Relaxed structures from a DFT study of these cases:
- a 2-atom Bi cluster on Si(111), with one H on each top Si atom
- a single Bi adatom on Si(111), with one H on each top Si atom
- a 3-atom Bi cluster on Si(111), with one H on each top Si atom
- a 4-atom Bi cluster on Si(111), with one H on each top Si atom
- a 5-atom Bi cluster on Si(111), with one H on each top Si atom
- a 6-atom Bi cluster on Si(111), with one H on each top Si atom

They can include metastable forms and reference structures, such as a clean host or a free molecule. Learned potentials proposed many of the starting structures, and made any amorphous part.

A slab (Bi5H18Si54, net moment 1 μB), relaxed in rev-vdW-DF2 with the first 27 atoms held:
77
Lattice="11.531 0 0 -5.7655 9.9861 0 0 0 28.5" pbc="T T F"
H 1.922 1.11 2
H 5.766 1.11 2
H 9.609 1.11 2
H 0 4.438 2
H 3.844 4.438 2
H 7.687 4.438 2
H -1.922 7.767 2
H 1.922 7.767 2
H 5.766 7.767 2
Si 1.922 1.11 3.496
Si 5.766 1.11 3.496
Si 9.609 1.11 3.496
Si 0 4.438 3.496
Si 3.844 4.438 3.496
Si 7.687 4.438 3.496
Si -1.922 7.767 3.496
Si 1.922 7.767 3.496
Si 5.766 7.767 3.496
Si 0 0 4.28
Si 3.844 0 4.28
Si 7.687 0 4.28
Si -1.922 3.329 4.28
Si 1.922 3.329 4.28
Si 5.766 3.329 4.28
Si -3.844 6.657 4.28
Si 0 6.657 4.28
Si 3.844 6.657 4.28
Si 3.846 0.003 6.633
Si 7.686 0 6.637
Si 11.529 0.001 6.637
Si 1.921 3.329 6.639
Si 5.764 3.329 6.638
Si 9.609 3.327 6.637
Si 0.001 6.657 6.637
Si 3.842 6.657 6.639
Si 7.686 6.653 6.631
Si -0.001 2.219 7.435
Si 3.842 2.219 7.436
Si 7.686 2.219 7.432
Si -1.923 5.548 7.424
Si 1.921 5.548 7.438
Si 5.765 5.548 7.43
Si -3.841 8.873 7.409
Si -0.002 8.876 7.429
Si 3.841 8.877 7.432
Si -0.002 2.218 9.796
Si 3.841 2.223 9.796
Si 7.686 2.218 9.792
Si -1.922 5.548 9.78
Si 1.924 5.546 9.8
Si 5.763 5.548 9.788
Si -3.838 8.871 9.757
Si -0.003 8.875 9.789
Si 3.843 8.878 9.792
Si 1.92 1.093 10.541
Si 7.689 4.441 10.549
Si 5.776 7.773 10.536
Si 5.763 1.108 10.555
Si 9.607 1.109 10.566
Si -0.006 4.44 10.558
Si 3.847 4.44 10.57
Si -1.927 7.765 10.552
Si 1.918 7.768 10.558
H 1.908 1.044 12.046
H 5.803 7.799 12.045
H 5.762 1.105 12.069
H 9.604 1.109 12.074
H 3.86 4.446 12.072
H 7.698 4.442 12.063
H -0.029 4.452 12.066
H -1.948 7.764 12.06
H 1.905 7.775 12.069
Bi 1.986 3.017 14.46
Bi 4.787 6.856 14.632
Bi 4.688 2.145 14.725
Bi 2.025 5.922 14.73
Bi 6.439 4.541 14.787

A slab (Bi5H18Si54, net moment 1 μB), relaxed in PBEsol with the first 27 atoms held:
77
Lattice="11.531 0 0 -5.7655 9.9861 0 0 0 28.5" pbc="T T F"
H 1.922 1.11 2
H 5.766 1.11 2
H 9.609 1.11 2
H 0 4.438 2
H 3.844 4.438 2
H 7.687 4.438 2
H -1.922 7.767 2
H 1.922 7.767 2
H 5.766 7.767 2
Si 1.922 1.11 3.496
Si 5.766 1.11 3.496
Si 9.609 1.11 3.496
Si 0 4.438 3.496
Si 3.844 4.438 3.496
Si 7.687 4.438 3.496
Si -1.922 7.767 3.496
Si 1.922 7.767 3.496
Si 5.766 7.767 3.496
Si 0 0 4.28
Si 3.844 0 4.28
Si 7.687 0 4.28
Si -1.922 3.329 4.28
Si 1.922 3.329 4.28
Si 5.766 3.329 4.28
Si -3.844 6.657 4.28
Si 0 6.657 4.28
Si 3.844 6.657 4.28
Si 3.845 0 6.627
Si 7.687 0 6.628
Si -1.923 3.33 6.624
Si 1.921 3.329 6.62
Si 5.766 3.328 6.627
Si -3.844 6.657 6.627
Si -0.002 6.658 6.624
Si 3.844 6.66 6.627
Si 5.764 9.985 6.627
Si 0.001 2.22 7.4
Si 3.84 2.221 7.404
Si 7.69 2.22 7.411
Si -1.923 5.548 7.411
Si 1.921 5.546 7.399
Si 5.766 5.548 7.41
Si -3.844 8.877 7.41
Si 0 8.874 7.411
Si 3.842 8.878 7.42
Si -0.001 2.22 9.745
Si 1.921 5.548 9.743
Si 3.844 2.219 9.751
Si 7.688 2.218 9.759
Si -1.924 5.549 9.762
Si 5.766 5.548 9.759
Si -3.844 8.876 9.76
Si 0.001 8.877 9.76
Si 3.841 8.878 9.774
Si 1.918 1.112 10.507
Si 5.764 1.111 10.505
Si 9.614 1.117 10.519
Si 0.002 4.437 10.506
Si 3.84 4.44 10.506
Si 7.686 4.436 10.519
Si -1.921 7.769 10.519
Si 1.918 7.759 10.518
Si 5.766 7.767 10.52
H 1.913 1.119 12.018
H 5.752 1.119 12.011
H 9.634 1.138 12.03
H 0.011 4.433 12.014
H 3.831 4.443 12.017
H 7.682 4.43 12.03
H 1.91 7.728 12.029
H -1.918 7.776 12.03
H 5.773 7.763 12.027
Bi 7.651 0.001 14.017
Bi 3.94 2.189 14.232
Bi 6.84 2.761 14.835
Bi -0.926 9.356 14.817
Bi 5.013 1.542 16.916

A slab (Bi5H18Si54, net moment 1 μB), relaxed in rev-vdW-DF2 with the first 27 atoms held:
77
Lattice="11.531 0 0 -5.7655 9.9861 0 0 0 28.5" pbc="T T F"
H 1.922 1.11 2
H 5.766 1.11 2
H 9.609 1.11 2
H 0 4.438 2
H 3.844 4.438 2
H 7.687 4.438 2
H -1.922 7.767 2
H 1.922 7.767 2
H 5.766 7.767 2
Si 1.922 1.11 3.496
Si 5.766 1.11 3.496
Si 9.609 1.11 3.496
Si 0 4.438 3.496
Si 3.844 4.438 3.496
Si 7.687 4.438 3.496
Si -1.922 7.767 3.496
Si 1.922 7.767 3.496
Si 5.766 7.767 3.496
Si 0 0 4.28
Si 3.844 0 4.28
Si 7.687 0 4.28
Si -1.922 3.329 4.28
Si 1.922 3.329 4.28
Si 5.766 3.329 4.28
Si -3.844 6.657 4.28
Si 0 6.657 4.28
Si 3.844 6.657 4.28
Si 3.844 -0.001 6.638
Si 7.688 0 6.639
Si -1.922 3.33 6.634
Si 1.922 3.328 6.629
Si 5.766 3.329 6.638
Si -3.843 6.657 6.637
Si -0.002 6.657 6.634
Si 3.845 6.66 6.638
Si 5.764 9.984 6.638
Si 0.001 2.221 7.419
Si 3.84 2.221 7.425
Si 7.69 2.22 7.431
Si -1.922 5.548 7.432
Si 1.921 5.546 7.418
Si 5.766 5.548 7.432
Si -3.843 8.876 7.432
Si 0.001 8.873 7.431
Si 3.842 8.877 7.442
Si 0.002 2.222 9.772
Si 3.842 2.22 9.782
Si 7.69 2.219 9.789
Si -1.922 5.548 9.792
Si 1.92 5.544 9.771
Si 5.767 5.549 9.792
Si -3.844 8.875 9.792
Si 0.001 8.874 9.79
Si 3.842 8.877 9.806
Si 1.918 1.111 10.547
Si 5.765 1.11 10.536
Si 3.84 4.442 10.546
Si 9.617 1.118 10.556
Si 0.003 4.436 10.55
Si 7.688 4.437 10.56
Si -1.92 7.767 10.56
Si 1.918 7.755 10.555
Si 5.767 7.766 10.566
H 5.753 1.118 12.038
H 1.901 1.115 12.056
H 9.648 1.147 12.064
H 0.013 4.431 12.058
H 7.689 4.436 12.07
H 3.828 4.455 12.055
H 1.909 7.712 12.063
H -1.919 7.767 12.07
H 5.774 7.762 12.073
Bi 1.908 9.977 14.164
Bi 3.917 2.198 14.351
Bi 6.846 2.788 14.947
Bi -0.941 9.334 14.934
Bi 5.012 1.544 17.052

A slab (Bi6H18Si54), relaxed in r2SCAN+rVV10 with the first 27 atoms held:
78
Lattice="11.531 0 0 -5.7655 9.9861 0 0 0 28.5" pbc="T T F"
H 1.922 1.11 2
H 5.766 1.11 2
H 9.609 1.11 2
H 0 4.438 2
H 3.844 4.438 2
H 7.687 4.438 2
H -1.922 7.767 2
H 1.922 7.767 2
H 5.766 7.767 2
Si 1.922 1.11 3.496
Si 5.766 1.11 3.496
Si 9.609 1.11 3.496
Si 0 4.438 3.496
Si 3.844 4.438 3.496
Si 7.687 4.438 3.496
Si -1.922 7.767 3.496
Si 1.922 7.767 3.496
Si 5.766 7.767 3.496
Si 0 0 4.28
Si 3.844 0 4.28
Si 7.687 0 4.28
Si -1.922 3.329 4.28
Si 1.922 3.329 4.28
Si 5.766 3.329 4.28
Si -3.844 6.657 4.28
Si 0 6.657 4.28
Si 3.844 6.657 4.28
Si 3.842 0.003 6.631
Si 7.683 0.002 6.635
Si 11.528 0.002 6.631
Si 1.921 3.332 6.63
Si 5.764 3.332 6.635
Si 9.605 3.329 6.633
Si -0.002 6.66 6.635
Si 3.84 6.658 6.635
Si 7.682 6.659 6.633
Si -0.003 2.223 7.418
Si 3.839 2.223 7.423
Si 7.682 2.221 7.431
Si 1.916 5.548 7.429
Si -1.929 5.55 7.419
Si 5.759 5.552 7.432
Si -3.848 8.882 7.419
Si -0.008 8.881 7.43
Si 3.839 8.88 7.425
Si -0.003 2.224 9.771
Si 3.838 2.226 9.778
Si 7.678 2.223 9.789
Si -1.935 5.55 9.771
Si 1.914 5.551 9.786
Si 5.755 5.553 9.79
Si -3.849 8.885 9.771
Si -0.009 8.883 9.787
Si 3.836 8.882 9.779
Si 1.915 1.117 10.545
Si 9.607 1.119 10.54
Si -0.017 4.443 10.538
Si -1.936 7.768 10.538
Si 1.912 7.773 10.537
Si 5.761 7.78 10.541
Si 5.752 1.118 10.557
Si 3.832 4.441 10.557
Si 7.677 4.445 10.553
H 1.908 1.117 12.042
H 9.629 1.126 12.039
H -0.036 4.436 12.037
H 7.683 4.451 12.049
H -1.954 7.758 12.037
H 1.912 7.775 12.031
H 5.775 7.798 12.04
H 5.74 1.128 12.054
H 3.832 4.429 12.054
Bi 3.926 7.164 14.489
Bi -0.195 8.343 14.549
Bi 2.418 9.828 14.486
Bi 1.312 5.681 14.558
Bi 2.665 6.465 17.139
Bi 1.16 9.111 17.133

A slab (Bi6H18Si54), relaxed in r2SCAN+rVV10 with the first 27 atoms held:
78
Lattice="11.531 0 0 -5.7655 9.9861 0 0 0 28.5" pbc="T T F"
H 1.922 1.11 2
H 5.766 1.11 2
H 9.609 1.11 2
H 0 4.438 2
H 3.844 4.438 2
H 7.687 4.438 2
H -1.922 7.767 2
H 1.922 7.767 2
H 5.766 7.767 2
Si 1.922 1.11 3.496
Si 5.766 1.11 3.496
Si 9.609 1.11 3.496
Si 0 4.438 3.496
Si 3.844 4.438 3.496
Si 7.687 4.438 3.496
Si -1.922 7.767 3.496
Si 1.922 7.767 3.496
Si 5.766 7.767 3.496
Si 0 0 4.28
Si 3.844 0 4.28
Si 7.687 0 4.28
Si -1.922 3.329 4.28
Si 1.922 3.329 4.28
Si 5.766 3.329 4.28
Si -3.844 6.657 4.28
Si 0 6.657 4.28
Si 3.844 6.657 4.28
Si 3.843 0 6.633
Si 7.687 0 6.633
Si -1.923 3.329 6.626
Si 1.922 3.329 6.627
Si 5.765 3.329 6.633
Si -0.001 6.658 6.627
Si 3.844 6.659 6.631
Si 7.685 6.659 6.631
Si 5.765 9.985 6.631
Si -0.001 2.221 7.404
Si 3.841 2.221 7.416
Si 7.688 2.221 7.415
Si -1.922 5.548 7.404
Si 1.92 5.548 7.404
Si 5.764 5.548 7.419
Si -3.844 8.877 7.419
Si -0.001 8.875 7.416
Si 3.842 8.877 7.419
Si -0.002 2.223 9.753
Si 3.835 2.224 9.772
Si 7.694 2.224 9.77
Si -1.921 5.547 9.753
Si 1.918 5.548 9.753
Si 5.764 5.548 9.775
Si -3.845 8.877 9.775
Si -0.002 8.869 9.771
Si 3.842 8.878 9.775
Si 1.912 1.114 10.526
Si 5.764 1.111 10.492
Si 9.615 1.114 10.525
Si -0.002 4.439 10.517
Si 3.835 4.445 10.526
Si 7.692 4.444 10.526
Si -1.925 7.759 10.526
Si 1.921 7.76 10.526
Si 5.763 7.768 10.533
H 1.889 1.13 12.022
H 5.766 1.113 11.998
H 9.635 1.13 12.022
H -0.002 4.439 12.014
H 3.81 4.456 12.023
H 7.715 4.453 12.023
H -1.923 7.733 12.023
H 1.918 7.734 12.023
H 5.763 7.768 12.03
Bi 4.253 0.236 14.174
Bi 7.265 0.246 14.193
Bi 5.75 2.85 14.189
Bi 4.241 0.233 17.243
Bi 7.237 0.244 17.261
Bi 5.729 2.833 17.257

A slab (Bi6H18Si54), relaxed in r2SCAN+rVV10 with the first 27 atoms held:
78
Lattice="11.531 0 0 -5.7655 9.9861 0 0 0 28.5" pbc="T T F"
H 1.922 1.11 2
H 5.766 1.11 2
H 9.609 1.11 2
H 0 4.438 2
H 3.844 4.438 2
H 7.687 4.438 2
H -1.922 7.767 2
H 1.922 7.767 2
H 5.766 7.767 2
Si 1.922 1.11 3.496
Si 5.766 1.11 3.496
Si 9.609 1.11 3.496
Si 0 4.438 3.496
Si 3.844 4.438 3.496
Si 7.687 4.438 3.496
Si -1.922 7.767 3.496
Si 1.922 7.767 3.496
Si 5.766 7.767 3.496
Si 0 0 4.28
Si 3.844 0 4.28
Si 7.687 0 4.28
Si -1.922 3.329 4.28
Si 1.922 3.329 4.28
Si 5.766 3.329 4.28
Si -3.844 6.657 4.28
Si 0 6.657 4.28
Si 3.844 6.657 4.28
Si 0.002 0.001 6.628
Si 3.845 -0.001 6.628
Si 7.687 0.001 6.628
Si -1.919 3.327 6.631
Si 1.922 3.328 6.628
Si 5.767 3.329 6.625
Si -3.844 6.656 6.625
Si -0.001 6.657 6.628
Si 3.843 6.657 6.622
Si 0.003 2.217 7.423
Si 3.847 2.22 7.41
Si 7.687 2.22 7.414
Si -1.924 5.547 7.413
Si 1.924 5.548 7.408
Si 5.763 5.549 7.405
Si -3.842 8.874 7.41
Si 0.001 8.876 7.414
Si 3.845 8.874 7.407
Si 0.01 2.214 9.778
Si 3.849 2.219 9.758
Si 7.685 2.223 9.765
Si -1.927 5.548 9.762
Si 1.926 5.549 9.756
Si 5.761 5.55 9.751
Si -3.841 8.872 9.759
Si 0.001 8.876 9.765
Si 3.845 8.872 9.754
Si 1.938 1.101 10.524
Si 5.767 1.109 10.526
Si 9.608 1.105 10.505
Si 0.002 4.443 10.505
Si 3.845 4.437 10.521
Si 7.677 4.444 10.521
Si -1.921 7.765 10.525
Si 1.924 7.766 10.522
Si 5.767 7.766 10.521
H 1.967 1.086 12.018
H 5.765 1.109 12.023
H 9.599 1.08 12.005
H 3.85 4.44 12.018
H 0.009 4.466 12.005
H 7.657 4.456 12.016
H -1.923 7.765 12.022
H 1.931 7.763 12.019
H 5.765 7.761 12.017
Bi -0.339 0.703 14.46
Bi 8.509 2.162 14.488
Bi 1.105 3.339 14.471
Bi -1.578 4.797 14.479
Bi 0.386 2.009 17.086
Bi 9.257 3.473 17.105

A slab (Bi6H18Si54), relaxed in r2SCAN+rVV10 with the first 27 atoms held:
78
Lattice="11.531 0 0 -5.7655 9.9861 0 0 0 28.5" pbc="T T F"
H 1.922 1.11 2
H 5.766 1.11 2
H 9.609 1.11 2
H 0 4.438 2
H 3.844 4.438 2
H 7.687 4.438 2
H -1.922 7.767 2
H 1.922 7.767 2
H 5.766 7.767 2
Si 1.922 1.11 3.496
Si 5.766 1.11 3.496
Si 9.609 1.11 3.496
Si 0 4.438 3.496
Si 3.844 4.438 3.496
Si 7.687 4.438 3.496
Si -1.922 7.767 3.496
Si 1.922 7.767 3.496
Si 5.766 7.767 3.496
Si 0 0 4.28
Si 3.844 0 4.28
Si 7.687 0 4.28
Si -1.922 3.329 4.28
Si 1.922 3.329 4.28
Si 5.766 3.329 4.28
Si -3.844 6.657 4.28
Si 0 6.657 4.28
Si 3.844 6.657 4.28
Si 0.001 0.001 6.629
Si 3.843 0.001 6.631
Si 7.685 0.001 6.63
Si -1.92 3.328 6.63
Si 1.923 3.325 6.633
Si 5.762 3.324 6.631
Si -0.001 6.659 6.63
Si 3.844 6.658 6.624
Si 7.685 6.655 6.624
Si 0 2.219 7.422
Si 3.842 2.216 7.431
Si 7.688 2.221 7.411
Si -1.925 5.548 7.406
Si 1.925 5.548 7.403
Si 5.763 5.546 7.402
Si -3.844 8.872 7.404
Si -0.002 8.878 7.417
Si 3.843 8.876 7.404
Si 0.009 2.213 9.782
Si 3.836 2.214 9.794
Si 7.687 2.221 9.763
Si -1.931 5.559 9.757
Si 1.931 5.554 9.752
Si 5.762 5.552 9.751
Si -3.846 8.897 9.752
Si -0.002 8.88 9.772
Si 3.844 8.873 9.754
Si 5.771 1.113 10.536
Si 9.608 1.103 10.514
Si 3.846 4.442 10.526
Si 7.68 4.444 10.512
Si 0.002 4.453 10.488
Si -1.932 7.776 10.521
Si 1.922 7.768 10.521
Si 5.769 7.77 10.51
Si 1.92 1.11 10.576
H 5.809 1.113 12.031
H 9.603 1.071 12.013
H 0.032 4.504 11.99
H 3.85 4.467 12.024
H 7.662 4.456 12.01
H -1.936 7.762 12.019
H 1.932 7.76 12.018
H 5.759 7.761 12.008
Bi 1.791 0.678 13.236
H 3.594 0.771 13.318
Bi -1.519 3.439 14.093
Bi 1.492 3.459 14.335
Bi 9.719 1.045 15.906
Bi 0.746 2.195 17.006
Bi -1.817 3.765 17.088

A slab (Bi6H18Si54), relaxed in PBEsol with the first 27 atoms held:
78
Lattice="11.531 0 0 -5.7655 9.9861 0 0 0 28.5" pbc="T T F"
H 1.922 1.11 2
H 5.766 1.11 2
H 9.609 1.11 2
H 0 4.438 2
H 3.844 4.438 2
H 7.687 4.438 2
H -1.922 7.767 2
H 1.922 7.767 2
H 5.766 7.767 2
Si 1.922 1.11 3.496
Si 5.766 1.11 3.496
Si 9.609 1.11 3.496
Si 0 4.438 3.496
Si 3.844 4.438 3.496
Si 7.687 4.438 3.496
Si -1.922 7.767 3.496
Si 1.922 7.767 3.496
Si 5.766 7.767 3.496
Si 0 0 4.28
Si 3.844 0 4.28
Si 7.687 0 4.28
Si -1.922 3.329 4.28
Si 1.922 3.329 4.28
Si 5.766 3.329 4.28
Si -3.844 6.657 4.28
Si 0 6.657 4.28
Si 3.844 6.657 4.28
Si 0 -0.001 6.626
Si 3.844 0 6.626
Si 7.687 0 6.626
Si -1.921 3.329 6.623
Si 1.921 3.329 6.623
Si 5.766 3.329 6.626
Si -3.844 6.658 6.626
Si 0 6.657 6.623
Si 3.844 6.657 6.626
Si 0 2.219 7.404
Si 3.842 2.22 7.407
Si 7.689 2.22 7.406
Si -1.922 5.548 7.404
Si 1.922 5.548 7.404
Si 5.766 5.547 7.41
Si -3.843 8.877 7.409
Si 0 8.875 7.407
Si 3.843 8.877 7.409
Si 0 2.221 9.751
Si 3.837 2.223 9.756
Si 7.695 2.223 9.755
Si -1.92 5.546 9.751
Si 1.92 5.547 9.751
Si 5.766 5.547 9.758
Si -3.843 8.877 9.758
Si 0 8.868 9.756
Si 3.843 8.877 9.758
Si 1.919 1.11 10.514
Si 5.766 1.109 10.478
Si 9.613 1.11 10.514
Si 0 4.438 10.511
Si 3.841 4.441 10.514
Si 7.69 4.441 10.514
Si -1.923 7.763 10.514
Si 1.923 7.763 10.514
Si 5.766 7.767 10.512
H 1.922 1.115 12.025
H 5.77 1.111 12.009
H 9.608 1.115 12.025
H 0 4.438 12.017
H 3.839 4.435 12.025
H 7.692 4.434 12.025
H -1.916 7.763 12.025
H 1.917 7.764 12.025
H 5.766 7.767 12.02
Bi 4.26 0.235 13.99
Bi 7.266 0.244 14.006
Bi 5.756 2.843 14.002
Bi 4.254 0.236 17.057
Bi 7.237 0.245 17.072
Bi 5.737 2.825 17.069

A slab (Bi6H18Si54), relaxed in rev-vdW-DF2 with the first 27 atoms held:
78
Lattice="11.531 0 0 -5.7655 9.9861 0 0 0 28.5" pbc="T T F"
H 1.922 1.11 2
H 5.766 1.11 2
H 9.609 1.11 2
H 0 4.438 2
H 3.844 4.438 2
H 7.687 4.438 2
H -1.922 7.767 2
H 1.922 7.767 2
H 5.766 7.767 2
Si 1.922 1.11 3.496
Si 5.766 1.11 3.496
Si 9.609 1.11 3.496
Si 0 4.438 3.496
Si 3.844 4.438 3.496
Si 7.687 4.438 3.496
Si -1.922 7.767 3.496
Si 1.922 7.767 3.496
Si 5.766 7.767 3.496
Si 0 0 4.28
Si 3.844 0 4.28
Si 7.687 0 4.28
Si -1.922 3.329 4.28
Si 1.922 3.329 4.28
Si 5.766 3.329 4.28
Si -3.844 6.657 4.28
Si 0 6.657 4.28
Si 3.844 6.657 4.28
Si 3.844 0 6.639
Si 7.687 0 6.639
Si -1.922 3.329 6.632
Si 1.922 3.329 6.633
Si 5.766 3.329 6.639
Si -3.845 6.658 6.637
Si 0 6.658 6.633
Si 3.845 6.658 6.637
Si -5.766 9.985 6.637
Si 0 2.22 7.421
Si 3.842 2.22 7.431
Si 7.689 2.22 7.431
Si -1.921 5.547 7.421
Si 1.921 5.547 7.421
Si 5.766 5.548 7.435
Si -3.843 8.877 7.434
Si 0 8.874 7.431
Si 3.844 8.877 7.434
Si 0 2.222 9.775
Si 3.837 2.223 9.792
Si 7.695 2.223 9.79
Si -1.919 5.546 9.775
Si 1.919 5.546 9.775
Si 5.766 5.547 9.795
Si -3.843 8.877 9.795
Si 0 8.868 9.792
Si 3.843 8.877 9.795
Si 5.766 1.11 10.524
Si 0 4.438 10.549
Si 1.914 1.113 10.556
Si 9.617 1.113 10.556
Si 3.837 4.443 10.556
Si 7.694 4.443 10.556
Si -1.923 7.758 10.556
Si 1.923 7.759 10.556
Si 5.766 7.767 10.563
H 5.769 1.111 12.042
H 1.897 1.126 12.063
H 9.633 1.126 12.063
H 0 4.438 12.056
H 7.713 4.45 12.063
H 3.818 4.451 12.063
H -1.92 7.737 12.063
H 1.92 7.739 12.063
H 5.766 7.767 12.071
Bi 4.244 0.227 14.22
Bi 7.283 0.235 14.235
Bi 5.756 2.863 14.231
Bi 4.237 0.226 17.313
Bi 7.256 0.236 17.328
Bi 5.739 2.846 17.325
